Relaxed structures from a DFT study of Rh(Me-amd)(CO)2 adsorbed on Rh(111)

They can include metastable forms and reference structures, such as a clean host or a free molecule. Learned potentials proposed many of the starting structures, and made any amorphous part.

A slab (C6H9N2O2Rh101), relaxed in rev-vdW-DF2 with the first 50 atoms held:
120
Lattice="13.4753 0 0 -6.7377 11.67 0 0 0 25" pbc="T T F"
Rh 0 1.556 6
Rh 2.695 1.556 6
Rh 5.39 1.556 6
Rh 8.085 1.556 6
Rh 10.78 1.556 6
Rh -1.347 3.89 6
Rh 1.348 3.89 6
Rh 4.043 3.89 6
Rh 6.738 3.89 6
Rh 9.433 3.89 6
Rh -2.695 6.224 6
Rh 0 6.224 6
Rh 2.695 6.224 6
Rh 5.39 6.224 6
Rh 8.085 6.224 6
Rh -4.043 8.558 6
Rh -1.347 8.558 6
Rh 1.348 8.558 6
Rh 4.043 8.558 6
Rh 6.738 8.558 6
Rh -5.39 10.892 6
Rh -2.695 10.892 6
Rh 0 10.892 6
Rh 2.695 10.892 6
Rh 5.39 10.892 6
Rh 1.348 0.778 8.2
Rh 4.043 0.778 8.2
Rh 6.738 0.778 8.2
Rh 9.433 0.778 8.2
Rh 12.128 0.778 8.2
Rh 0 3.112 8.2
Rh 2.695 3.112 8.2
Rh 5.39 3.112 8.2
Rh 8.085 3.112 8.2
Rh 10.78 3.112 8.2
Rh -1.347 5.446 8.2
Rh 1.348 5.446 8.2
Rh 4.043 5.446 8.2
Rh 6.738 5.446 8.2
Rh 9.433 5.446 8.2
Rh -2.695 7.78 8.2
Rh 0 7.78 8.2
Rh 2.695 7.78 8.2
Rh 5.39 7.78 8.2
Rh 8.085 7.78 8.2
Rh -4.043 10.114 8.2
Rh -1.347 10.114 8.2
Rh 1.348 10.114 8.2
Rh 4.043 10.114 8.2
Rh 6.738 10.114 8.2
Rh 2.697 0 10.35
Rh 5.393 0.009 10.373
Rh 8.084 0.021 10.397
Rh 10.776 0.002 10.357
Rh 13.473 -0.001 10.357
Rh 1.349 2.335 10.355
Rh 4.055 2.33 10.373
Rh 6.73 2.32 10.389
Rh 9.415 2.329 10.375
Rh 12.119 2.334 10.359
Rh -2.698 4.674 10.35
Rh -0.001 4.668 10.354
Rh 2.704 4.663 10.359
Rh 5.403 4.665 10.366
Rh 8.082 4.662 10.361
Rh -1.348 7 10.353
Rh 1.35 7.002 10.355
Rh 4.046 6.998 10.357
Rh 6.741 6.993 10.362
Rh 9.434 6.995 10.358
Rh -2.693 9.335 10.354
Rh 0.003 9.343 10.357
Rh 2.696 9.343 10.36
Rh 5.391 9.332 10.361
Rh 8.085 9.331 10.36
Rh 2.667 1.547 12.515
Rh 10.807 1.55 12.525
Rh 0.004 1.552 12.523
Rh -1.332 3.893 12.53
Rh 1.343 3.89 12.526
Rh 4.023 3.902 12.525
Rh -2.655 6.246 12.522
Rh 0.01 6.222 12.527
Rh 2.69 6.223 12.53
Rh 5.362 6.238 12.524
Rh 1.352 8.545 12.529
Rh -4.04 8.556 12.536
Rh -1.342 8.554 12.525
Rh 4.046 8.551 12.527
Rh 6.742 8.557 12.534
Rh -5.396 10.888 12.527
Rh -2.716 10.867 12.511
Rh 0 10.85 12.521
Rh 2.716 10.863 12.531
Rh 5.401 10.884 12.527
Rh 6.709 3.891 12.572
Rh 9.5 3.882 12.57
Rh 8.097 6.272 12.625
Rh 5.334 1.512 12.668
Rh 8.123 1.508 12.779
C 8.153 4.706 13.847
C 8.397 1.373 14.701
N 5.285 1.415 14.805
Rh 6.87 2.694 14.891
H -0.597 11.173 15.01
O 8.1 4.43 15.063
H 2.6 1.249 15.2
H -2.362 11.212 15.264
C 5.318 0.091 15.445
C 4.418 2.348 15.437
H 4.767 5.504 15.454
O 8.997 0.838 15.568
N 5.076 3.454 15.616
C 3.044 1.99 15.886
H 2.39 2.87 15.913
C 4.583 4.69 16.175
H 3.508 4.65 16.404
H 5.487 0.188 16.533
H 3.076 1.546 16.896
H 5.145 4.922 17.093

A slab (C6H9N2O2Rh101), relaxed in rev-vdW-DF2 with the first 50 atoms held:
120
Lattice="13.4753 0 0 -6.7377 11.67 0 0 0 25" pbc="T T F"
Rh 0 1.556 6
Rh 2.695 1.556 6
Rh 5.39 1.556 6
Rh 8.085 1.556 6
Rh 10.78 1.556 6
Rh -1.347 3.89 6
Rh 1.348 3.89 6
Rh 4.043 3.89 6
Rh 6.738 3.89 6
Rh 9.433 3.89 6
Rh -2.695 6.224 6
Rh 0 6.224 6
Rh 2.695 6.224 6
Rh 5.39 6.224 6
Rh 8.085 6.224 6
Rh -4.043 8.558 6
Rh -1.347 8.558 6
Rh 1.348 8.558 6
Rh 4.043 8.558 6
Rh 6.738 8.558 6
Rh -5.39 10.892 6
Rh -2.695 10.892 6
Rh 0 10.892 6
Rh 2.695 10.892 6
Rh 5.39 10.892 6
Rh 1.348 0.778 8.2
Rh 4.043 0.778 8.2
Rh 6.738 0.778 8.2
Rh 9.433 0.778 8.2
Rh 12.128 0.778 8.2
Rh 0 3.112 8.2
Rh 2.695 3.112 8.2
Rh 5.39 3.112 8.2
Rh 8.085 3.112 8.2
Rh 10.78 3.112 8.2
Rh -1.347 5.446 8.2
Rh 1.348 5.446 8.2
Rh 4.043 5.446 8.2
Rh 6.738 5.446 8.2
Rh 9.433 5.446 8.2
Rh -2.695 7.78 8.2
Rh 0 7.78 8.2
Rh 2.695 7.78 8.2
Rh 5.39 7.78 8.2
Rh 8.085 7.78 8.2
Rh -4.043 10.114 8.2
Rh -1.347 10.114 8.2
Rh 1.348 10.114 8.2
Rh 4.043 10.114 8.2
Rh 6.738 10.114 8.2
Rh 0.007 -0.001 10.352
Rh 10.782 -0.001 10.352
Rh -1.345 2.341 10.351
Rh 1.351 2.341 10.357
Rh 4.04 2.342 10.364
Rh 6.737 2.336 10.356
Rh 9.435 2.339 10.354
Rh -2.693 4.685 10.379
Rh 0.006 4.677 10.352
Rh 2.695 4.688 10.384
Rh 5.384 4.674 10.361
Rh 8.085 4.672 10.354
Rh -4.028 6.995 10.379
Rh -1.347 7.006 10.376
Rh 1.341 7.017 10.364
Rh 4.017 6.996 10.395
Rh 6.732 7.001 10.36
Rh -5.377 9.329 10.362
Rh -2.667 9.318 10.397
Rh -0.008 9.331 10.388
Rh 2.691 9.336 10.363
Rh 5.388 9.331 10.359
Rh -4.035 11.665 10.36
Rh -1.345 11.664 10.358
Rh 1.347 11.666 10.353
Rh 0.003 1.545 12.525
Rh 2.698 1.545 12.531
Rh 5.391 1.56 12.525
Rh 8.088 1.565 12.527
Rh 10.793 1.565 12.523
Rh -1.337 3.861 12.521
Rh 1.34 3.851 12.532
Rh 4.049 3.884 12.534
Rh 6.738 3.886 12.524
Rh 9.423 3.874 12.514
Rh -0.02 6.162 12.458
Rh 5.396 6.22 12.537
Rh 8.068 6.223 12.519
Rh -4.056 8.569 12.531
Rh 4.093 8.576 12.529
Rh 6.747 8.564 12.528
Rh -5.387 10.892 12.527
Rh -2.691 10.899 12.532
Rh -0.005 10.926 12.521
Rh 2.733 10.948 12.52
Rh 5.408 10.902 12.524
Rh 1.428 8.653 12.605
Rh -2.694 6.208 12.66
Rh -1.366 8.525 12.688
Rh 2.679 6.196 12.807
C 1.749 8.853 14.508
Rh 0.815 7.079 14.645
N -2.62 6.281 14.711
H 9.39 4.777 14.76
C 2.56 6.016 14.759
N -1.158 8.129 14.784
H -0.565 10.144 14.955
C 10.142 5.221 15.433
C -1.892 7.122 15.409
O 2.167 9.457 15.437
C -1.095 9.394 15.558
H 10.835 4.419 15.741
O 3.115 5.589 15.709
H -2.114 9.768 15.749
H 9.609 5.613 16.312
H -0.553 9.292 16.51
C -1.842 7.024 16.916
H -1.806 5.976 17.236
H -0.961 7.532 17.32
H -2.736 7.484 17.37

A slab (C6H9N2O2Rh101), relaxed in rev-vdW-DF2 with the first 50 atoms held:
120
Lattice="13.4753 0 0 -6.7377 11.67 0 0 0 25" pbc="T T F"
Rh 0 1.556 6
Rh 2.695 1.556 6
Rh 5.39 1.556 6
Rh 8.085 1.556 6
Rh 10.78 1.556 6
Rh -1.347 3.89 6
Rh 1.348 3.89 6
Rh 4.043 3.89 6
Rh 6.738 3.89 6
Rh 9.433 3.89 6
Rh -2.695 6.224 6
Rh 0 6.224 6
Rh 2.695 6.224 6
Rh 5.39 6.224 6
Rh 8.085 6.224 6
Rh -4.043 8.558 6
Rh -1.347 8.558 6
Rh 1.348 8.558 6
Rh 4.043 8.558 6
Rh 6.738 8.558 6
Rh -5.39 10.892 6
Rh -2.695 10.892 6
Rh 0 10.892 6
Rh 2.695 10.892 6
Rh 5.39 10.892 6
Rh 1.348 0.778 8.2
Rh 4.043 0.778 8.2
Rh 6.738 0.778 8.2
Rh 9.433 0.778 8.2
Rh 12.128 0.778 8.2
Rh 0 3.112 8.2
Rh 2.695 3.112 8.2
Rh 5.39 3.112 8.2
Rh 8.085 3.112 8.2
Rh 10.78 3.112 8.2
Rh -1.347 5.446 8.2
Rh 1.348 5.446 8.2
Rh 4.043 5.446 8.2
Rh 6.738 5.446 8.2
Rh 9.433 5.446 8.2
Rh -2.695 7.78 8.2
Rh 0 7.78 8.2
Rh 2.695 7.78 8.2
Rh 5.39 7.78 8.2
Rh 8.085 7.78 8.2
Rh -4.043 10.114 8.2
Rh -1.347 10.114 8.2
Rh 1.348 10.114 8.2
Rh 4.043 10.114 8.2
Rh 6.738 10.114 8.2
Rh 10.788 0 10.355
Rh -1.344 2.334 10.35
Rh 1.35 2.326 10.357
Rh 4.044 2.326 10.366
Rh 6.733 2.329 10.354
Rh 9.428 2.33 10.353
Rh -2.695 4.671 10.355
Rh 0.003 4.672 10.352
Rh 2.696 4.674 10.354
Rh 5.384 4.675 10.358
Rh 8.081 4.669 10.356
Rh -4.045 7.006 10.357
Rh -1.347 7.012 10.358
Rh 1.351 7.016 10.358
Rh 4.041 7.027 10.385
Rh 6.731 7.008 10.362
Rh -2.694 9.341 10.361
Rh 0.005 9.345 10.37
Rh 2.698 9.348 10.368
Rh 5.381 9.344 10.383
Rh 8.078 9.34 10.36
Rh -1.317 11.65 10.41
Rh -4.041 11.668 10.369
Rh 1.348 11.667 10.379
Rh 6.723 11.663 10.374
Rh 0.003 1.556 12.531
Rh 2.69 1.555 12.531
Rh 5.387 1.566 12.539
Rh 8.054 1.602 12.512
Rh 10.817 1.623 12.502
Rh -1.338 3.905 12.524
Rh 1.344 3.875 12.528
Rh 4.035 3.888 12.529
Rh 6.729 3.903 12.53
Rh 9.429 3.908 12.52
Rh -2.701 6.223 12.526
Rh -0.005 6.212 12.518
Rh 2.682 6.198 12.519
Rh 5.386 6.217 12.525
Rh 8.082 6.223 12.527
Rh 1.319 8.497 12.506
Rh -4.051 8.553 12.53
Rh -1.378 8.552 12.532
Rh 6.752 8.551 12.529
Rh -5.403 10.89 12.534
Rh -2.715 10.885 12.545
Rh 2.734 11.017 12.541
Rh 4.03 8.551 12.631
Rh 5.369 10.859 12.728
Rh -0.008 10.881 12.852
N 3.906 9.057 14.636
C 4.408 10.432 14.644
N 3.181 11.192 14.556
Rh 1.791 9.658 14.752
C 0.053 10.911 14.786
H 10.595 1.521 14.878
H 8.838 1.236 15.099
C 9.833 0.798 15.257
H 4.006 7.129 15.433
H 5.584 7.956 15.354
C 0.821 8.193 15.375
H 12.471 0.188 15.581
C 4.509 8.096 15.564
H 6.303 10.183 15.643
C 5.41 10.817 15.707
O -0.447 11.37 15.75
O 0.272 7.325 15.904
H 9.999 0.658 16.339
H 4.382 8.43 16.607
H 4.972 10.706 16.718

A slab (C6H9N2O2Rh101), relaxed in rev-vdW-DF2 with the first 50 atoms held:
120
Lattice="13.4753 0 0 -6.7377 11.67 0 0 0 25" pbc="T T F"
Rh 0 1.556 6
Rh 2.695 1.556 6
Rh 5.39 1.556 6
Rh 8.085 1.556 6
Rh 10.78 1.556 6
Rh -1.347 3.89 6
Rh 1.348 3.89 6
Rh 4.043 3.89 6
Rh 6.738 3.89 6
Rh 9.433 3.89 6
Rh -2.695 6.224 6
Rh 0 6.224 6
Rh 2.695 6.224 6
Rh 5.39 6.224 6
Rh 8.085 6.224 6
Rh -4.043 8.558 6
Rh -1.347 8.558 6
Rh 1.348 8.558 6
Rh 4.043 8.558 6
Rh 6.738 8.558 6
Rh -5.39 10.892 6
Rh -2.695 10.892 6
Rh 0 10.892 6
Rh 2.695 10.892 6
Rh 5.39 10.892 6
Rh 1.348 0.778 8.2
Rh 4.043 0.778 8.2
Rh 6.738 0.778 8.2
Rh 9.433 0.778 8.2
Rh 12.128 0.778 8.2
Rh 0 3.112 8.2
Rh 2.695 3.112 8.2
Rh 5.39 3.112 8.2
Rh 8.085 3.112 8.2
Rh 10.78 3.112 8.2
Rh -1.347 5.446 8.2
Rh 1.348 5.446 8.2
Rh 4.043 5.446 8.2
Rh 6.738 5.446 8.2
Rh 9.433 5.446 8.2
Rh -2.695 7.78 8.2
Rh 0 7.78 8.2
Rh 2.695 7.78 8.2
Rh 5.39 7.78 8.2
Rh 8.085 7.78 8.2
Rh -4.043 10.114 8.2
Rh -1.347 10.114 8.2
Rh 1.348 10.114 8.2
Rh 4.043 10.114 8.2
Rh 6.738 10.114 8.2
Rh -1.342 2.332 10.358
Rh 1.352 2.33 10.36
Rh 4.041 2.33 10.359
Rh 6.738 2.33 10.356
Rh 9.436 2.333 10.355
Rh -2.692 4.672 10.356
Rh -0.001 4.671 10.362
Rh 2.694 4.668 10.361
Rh 5.391 4.668 10.359
Rh 8.089 4.67 10.356
Rh -4.04 7.016 10.373
Rh -1.351 7.012 10.368
Rh 1.343 7.004 10.361
Rh 4.042 7.003 10.361
Rh 6.74 7.005 10.359
Rh -5.373 9.329 10.387
Rh -2.691 9.334 10.372
Rh -0.01 9.334 10.368
Rh 2.691 9.335 10.362
Rh 5.396 9.335 10.359
Rh -6.72 11.66 10.369
Rh -4.027 11.658 10.387
Rh -1.358 11.661 10.372
Rh 1.346 11.666 10.355
Rh 4.047 11.666 10.358
Rh -0.003 1.56 12.527
Rh 2.697 1.571 12.534
Rh 5.406 1.582 12.522
Rh 8.098 1.56 12.526
Rh 10.783 1.554 12.528
Rh -1.343 3.881 12.53
Rh 1.348 3.893 12.533
Rh 4.043 3.895 12.53
Rh 6.743 3.887 12.529
Rh 9.436 3.878 12.527
Rh -2.688 6.185 12.513
Rh 0.006 6.228 12.53
Rh 2.696 6.223 12.53
Rh 5.386 6.221 12.53
Rh 8.07 6.198 12.522
Rh 6.723 8.547 12.532
Rh 1.347 8.55 12.53
Rh 4.039 8.556 12.533
Rh -5.419 10.908 12.544
Rh 0.039 10.905 12.512
Rh 2.705 10.892 12.53
Rh 5.386 10.893 12.526
Rh -4.044 8.51 12.623
Rh -2.648 10.917 12.626
Rh -1.361 8.562 12.681
N -3.52 8.514 14.629
C -2.14 9.008 14.622
N -2.356 10.456 14.631
H -3.211 6.446 15.043
H -0.38 11.155 15.013
Rh -4.391 10.359 15.052
H 5.043 0.668 15.272
H 8.603 7.054 15.283
C -3.81 7.305 15.405
C -1.416 11.282 15.391
H -1.105 7.354 15.545
H -0.194 8.869 15.546
C 2.009 0.448 15.624
C 7.375 9.833 15.629
C -1.197 8.441 15.662
O 1.838 1.485 16.095
O 6.378 9.499 16.1
H -3.597 7.466 16.475
H -1.439 11.018 16.461
H -1.56 8.658 16.684
